Relaxed crystal structures

Gd3CoRh2Sn3 (P-62m), relaxed in r2SCAN:
{"group": "P-62m", "cell": {"a": 7.354, "c": 3.997}, "sites": [["Gd", "3f", 0.4078, 0, 0], ["Sn", "3g", 0.7538, 0, 0.5], ["Co", "1a", 0, 0, 0], ["Rh", "2d", "1/3", "2/3", 0.5]]}

Gd3NiRh2Sn3 (P-62m), relaxed in r2SCAN:
{"group": "P-62m", "cell": {"a": 7.399, "c": 3.956}, "sites": [["Gd", "3f", 0.4104, 0, 0], ["Sn", "3g", 0.7522, 0, 0.5], ["Ni", "1a", 0, 0, 0], ["Rh", "2d", "1/3", "2/3", 0.5]]}

Gd3Rh2IrSn3 (P-62m), relaxed in r2SCAN:
{"group": "P-62m", "cell": {"a": 7.374, "c": 4.097}, "sites": [["Gd", "3f", 0.4079, 0, 0], ["Sn", "3g", 0.7461, 0, 0.5], ["Ir", "1a", 0, 0, 0], ["Rh", "2d", "1/3", "2/3", 0.5]]}

Gd3RhIr2Sn3 (P-62m), relaxed in r2SCAN:
{"group": "P-62m", "cell": {"a": 7.508, "c": 3.933}, "sites": [["Gd", "3f", 0.4106, 0, 0], ["Sn", "3g", 0.7429, 0, 0.5], ["Rh", "1a", 0, 0, 0], ["Ir", "2d", "1/3", "2/3", 0.5]]}
